Relaxed structures from a DFT study of AlClI3 adsorbed on Al/Ir-terminated IrAl(110)

They can include metastable forms and reference structures, such as a clean host or a free molecule. Learned potentials proposed many of the starting structures, and made any amorphous part.

A slab (Al33ClI3Ir32), relaxed in rev-vdW-DF2 with the first 32 atoms held:
69
Lattice="10.4141 0 0 -3.4714 9.8185 0 0 0 25" pbc="T T F"
Ir 0.868 1.227 6
Al 3.471 1.227 6
Ir 6.075 1.227 6
Al 8.678 1.227 6
Al 0 3.682 6
Ir 2.603 3.682 6
Al 5.207 3.682 6
Ir 7.81 3.682 6
Ir -0.868 6.136 6
Al 1.736 6.136 6
Ir 4.339 6.136 6
Al 6.943 6.136 6
Al -1.736 8.591 6
Ir 0.868 8.591 6
Al 3.471 8.591 6
Ir 6.075 8.591 6
Al 0 0 8.126
Ir 2.603 0 8.126
Al 5.207 0 8.126
Ir 7.81 0 8.126
Ir -0.868 2.455 8.126
Al 1.736 2.455 8.126
Ir 4.339 2.455 8.126
Al 6.943 2.455 8.126
Al -1.736 4.909 8.126
Ir 0.868 4.909 8.126
Al 3.471 4.909 8.126
Ir 6.075 4.909 8.126
Ir -2.603 7.364 8.126
Al 0 7.364 8.126
Ir 2.603 7.364 8.126
Al 5.207 7.364 8.126
Ir 0.835 1.249 10.225
Ir 6.074 1.222 10.189
Ir 2.568 3.708 10.218
Ir 7.829 3.657 10.206
Ir -0.86 6.138 10.224
Ir 4.343 6.138 10.191
Ir 0.87 8.599 10.189
Ir 6.112 8.564 10.219
Al 3.467 1.238 10.262
Al 8.671 1.209 10.296
Al 0 3.681 10.317
Al 5.193 3.667 10.258
Al 6.942 6.123 10.274
Al 1.743 6.154 10.283
Al -1.727 8.602 10.3
Al 3.479 8.596 10.255
Ir 2.629 0.046 12.283
Ir 4.315 2.447 12.278
Ir 6.07 4.857 12.254
Al 8.67 4.875 12.343
Ir 2.63 7.412 12.269
Ir 4.319 9.78 12.279
Ir 9.554 2.41 12.392
Al 3.512 4.91 12.437
Ir 0.871 4.974 12.38
Ir 7.793 7.331 12.371
Al 0.026 7.453 12.41
Al 6.874 2.4 12.461
Al 1.75 2.468 12.503
Al 5.185 7.347 12.48
Al 6.95 9.786 12.46
Al 5.215 0.024 12.599
I 8.924 2.438 15.103
I 1.316 5.389 15.091
I 7.798 6.829 15.103
Al -1.063 4.876 15.964
Cl -1.26 4.907 18.064

A slab (Al33ClI3Ir32), relaxed in rev-vdW-DF2 with the first 32 atoms held:
69
Lattice="10.4141 0 0 -3.4714 9.8185 0 0 0 25" pbc="T T F"
Ir 0.868 1.227 6
Al 3.471 1.227 6
Ir 6.075 1.227 6
Al 8.678 1.227 6
Al 0 3.682 6
Ir 2.603 3.682 6
Al 5.207 3.682 6
Ir 7.81 3.682 6
Ir -0.868 6.136 6
Al 1.736 6.136 6
Ir 4.339 6.136 6
Al 6.943 6.136 6
Al -1.736 8.591 6
Ir 0.868 8.591 6
Al 3.471 8.591 6
Ir 6.075 8.591 6
Al 0 0 8.126
Ir 2.603 0 8.126
Al 5.207 0 8.126
Ir 7.81 0 8.126
Ir -0.868 2.455 8.126
Al 1.736 2.455 8.126
Ir 4.339 2.455 8.126
Al 6.943 2.455 8.126
Al -1.736 4.909 8.126
Ir 0.868 4.909 8.126
Al 3.471 4.909 8.126
Ir 6.075 4.909 8.126
Ir -2.603 7.364 8.126
Al 0 7.364 8.126
Ir 2.603 7.364 8.126
Al 5.207 7.364 8.126
Ir 0.854 1.235 10.202
Ir 6.104 1.205 10.206
Ir 2.586 3.705 10.231
Al 5.215 3.676 10.246
Ir 7.841 3.662 10.206
Ir -0.832 6.112 10.227
Ir 4.311 6.146 10.231
Al -1.733 8.589 10.249
Ir 0.903 8.565 10.227
Ir 6.063 8.601 10.202
Al 3.474 1.224 10.255
Al 8.688 1.22 10.283
Al 0.01 3.68 10.253
Al 1.74 6.133 10.341
Al 6.946 6.135 10.255
Al 3.476 8.583 10.253
Ir 4.381 2.441 12.249
Ir 6.102 4.875 12.249
Ir -0.767 2.459 12.309
Ir -2.581 7.366 12.255
Ir 4.368 9.722 12.309
Ir -0.862 9.796 12.255
Al 6.967 2.438 12.431
Ir 0.897 4.872 12.444
Ir 2.648 7.349 12.444
Al 5.141 0.041 12.462
Al 1.837 2.39 12.466
Al 8.618 4.958 12.462
Al 5.302 7.29 12.466
Al -0.036 7.389 12.493
Al -3.435 9.793 12.502
Al 3.559 4.847 12.555
Al 1.803 6.089 14.488
I -0.464 3.683 14.743
I 3.316 9.028 14.743
I 3.599 4.82 15.813
Cl 0.4 7.079 15.787

A slab (Al33ClI3Ir32), relaxed in rev-vdW-DF2 with the first 32 atoms held:
69
Lattice="10.4141 0 0 -3.4714 9.8185 0 0 0 25" pbc="T T F"
Ir 0.868 1.227 6
Al 3.471 1.227 6
Ir 6.075 1.227 6
Al 8.678 1.227 6
Al 0 3.682 6
Ir 2.603 3.682 6
Al 5.207 3.682 6
Ir 7.81 3.682 6
Ir -0.868 6.136 6
Al 1.736 6.136 6
Ir 4.339 6.136 6
Al 6.943 6.136 6
Al -1.736 8.591 6
Ir 0.868 8.591 6
Al 3.471 8.591 6
Ir 6.075 8.591 6
Al 0 0 8.126
Ir 2.603 0 8.126
Al 5.207 0 8.126
Ir 7.81 0 8.126
Ir -0.868 2.455 8.126
Al 1.736 2.455 8.126
Ir 4.339 2.455 8.126
Al 6.943 2.455 8.126
Al -1.736 4.909 8.126
Ir 0.868 4.909 8.126
Al 3.471 4.909 8.126
Ir 6.075 4.909 8.126
Ir -2.603 7.364 8.126
Al 0 7.364 8.126
Ir 2.603 7.364 8.126
Al 5.207 7.364 8.126
Ir 0.889 1.211 10.205
Ir 6.074 1.235 10.189
Ir 2.567 3.702 10.224
Ir 7.803 3.68 10.188
Ir -0.861 6.118 10.214
Ir 4.308 6.164 10.224
Ir 0.888 8.591 10.213
Ir 6.098 8.576 10.205
Al 3.481 1.244 10.297
Al 8.676 1.23 10.255
Al -0.011 3.665 10.284
Al 5.197 3.689 10.26
Al 1.743 6.132 10.312
Al 6.93 6.122 10.299
Al -1.726 8.584 10.254
Al 3.484 8.608 10.285
Ir 7.826 0.041 12.27
Ir 9.512 2.428 12.271
Ir 4.361 2.51 12.294
Ir 6.028 4.869 12.294
Al 0.057 7.325 12.304
Ir -2.571 7.39 12.316
Ir -0.879 9.783 12.314
Al 10.366 0.036 12.44
Al 5.224 0.102 12.427
Ir 0.838 4.865 12.385
Al 8.587 4.86 12.426
Ir 2.636 7.405 12.385
Al 1.755 2.411 12.454
Al 3.463 4.914 12.523
Al 5.255 7.36 12.454
Al 6.941 2.455 12.631
I -1.503 8.401 14.85
I 0.353 4.566 15.1
I 2.736 7.966 15.1
Al 0.495 7.001 15.96
Cl 0.239 7.181 18.045

A slab (Al33ClI3Ir32), relaxed in rev-vdW-DF2 with the first 32 atoms held:
69
Lattice="10.4141 0 0 -3.4714 9.8185 0 0 0 25" pbc="T T F"
Ir 0.868 1.227 6
Al 3.471 1.227 6
Ir 6.075 1.227 6
Al 8.678 1.227 6
Al 0 3.682 6
Ir 2.603 3.682 6
Al 5.207 3.682 6
Ir 7.81 3.682 6
Ir -0.868 6.136 6
Al 1.736 6.136 6
Ir 4.339 6.136 6
Al 6.943 6.136 6
Al -1.736 8.591 6
Ir 0.868 8.591 6
Al 3.471 8.591 6
Ir 6.075 8.591 6
Al 0 0 8.126
Ir 2.603 0 8.126
Al 5.207 0 8.126
Ir 7.81 0 8.126
Ir -0.868 2.455 8.126
Al 1.736 2.455 8.126
Ir 4.339 2.455 8.126
Al 6.943 2.455 8.126
Al -1.736 4.909 8.126
Ir 0.868 4.909 8.126
Al 3.471 4.909 8.126
Ir 6.075 4.909 8.126
Ir -2.603 7.364 8.126
Al 0 7.364 8.126
Ir 2.603 7.364 8.126
Al 5.207 7.364 8.126
Ir 0.832 1.249 10.214
Ir 6.045 1.234 10.216
Ir 2.614 3.669 10.231
Ir 7.806 3.693 10.214
Ir -0.849 6.128 10.203
Ir 4.36 6.133 10.22
Ir 0.886 8.582 10.202
Ir 6.068 8.599 10.203
Al 3.452 1.212 10.284
Al 8.663 1.223 10.268
Al -0.007 3.682 10.298
Al 5.202 3.673 10.28
Al 1.748 6.134 10.264
Al 6.958 6.161 10.266
Al -1.742 8.595 10.258
Al 3.473 8.583 10.275
Ir 9.548 2.395 12.346
Ir 6.087 4.91 12.345
Ir 0.865 4.966 12.317
Ir -2.603 7.392 12.278
Ir 2.546 7.353 12.332
Ir -0.903 9.794 12.271
Ir 4.318 9.794 12.273
Ir 4.311 2.433 12.374
Al 6.93 2.449 12.365
Al -1.728 4.943 12.438
Al 3.539 4.901 12.405
Al 1.703 2.433 12.451
Al -0.063 7.406 12.488
Al 5.211 7.357 12.506
Al 1.702 9.778 12.477
Al 6.946 9.787 12.527
Al 6.229 4.392 14.675
I 2.054 5.925 14.688
I 8.564 2.493 14.931
I 4.402 2.416 15.145
Cl 6.438 5.454 16.502

A slab (Al33ClI3Ir32), relaxed in rev-vdW-DF2 with the first 32 atoms held:
69
Lattice="10.4141 0 0 -3.4714 9.8185 0 0 0 25" pbc="T T F"
Ir 0.868 1.227 6
Al 3.471 1.227 6
Ir 6.075 1.227 6
Al 8.678 1.227 6
Al 0 3.682 6
Ir 2.603 3.682 6
Al 5.207 3.682 6
Ir 7.81 3.682 6
Ir -0.868 6.136 6
Al 1.736 6.136 6
Ir 4.339 6.136 6
Al 6.943 6.136 6
Al -1.736 8.591 6
Ir 0.868 8.591 6
Al 3.471 8.591 6
Ir 6.075 8.591 6
Al 0 0 8.126
Ir 2.603 0 8.126
Al 5.207 0 8.126
Ir 7.81 0 8.126
Ir -0.868 2.455 8.126
Al 1.736 2.455 8.126
Ir 4.339 2.455 8.126
Al 6.943 2.455 8.126
Al -1.736 4.909 8.126
Ir 0.868 4.909 8.126
Al 3.471 4.909 8.126
Ir 6.075 4.909 8.126
Ir -2.603 7.364 8.126
Al 0 7.364 8.126
Ir 2.603 7.364 8.126
Al 5.207 7.364 8.126
Ir 0.865 1.224 10.19
Ir 6.075 1.231 10.191
Ir 2.573 3.69 10.203
Ir 7.772 3.708 10.22
Ir -0.837 6.113 10.222
Ir 4.339 6.143 10.223
Ir 0.901 8.57 10.217
Ir 6.083 8.596 10.186
Al 3.465 1.21 10.257
Al 8.678 1.235 10.253
Al -0.016 3.669 10.297
Al 5.195 3.675 10.278
Al 1.738 6.139 10.311
Al 6.95 6.148 10.297
Al -1.724 8.591 10.264
Al 3.483 8.603 10.287
Ir 7.846 0.042 12.27
Ir 4.294 2.426 12.255
Ir 9.515 2.415 12.276
Al 3.45 4.874 12.338
Ir -2.571 7.401 12.279
Ir -0.86 9.799 12.281
Ir 0.831 4.906 12.388
Ir 6.064 4.885 12.368
Ir 2.658 7.373 12.366
Al 5.277 7.434 12.412
Al 5.213 0.035 12.462
Al 1.706 2.377 12.466
Al 6.929 2.43 12.501
Al 8.651 4.9 12.459
Al 0.001 7.383 12.49
Al 0.022 0.011 12.599
Cl 2.783 7.756 14.938
I 1.047 4.424 15.111
I 5.506 4.936 15.097
Al 3.132 5.813 15.871
I 3.243 5.858 18.356
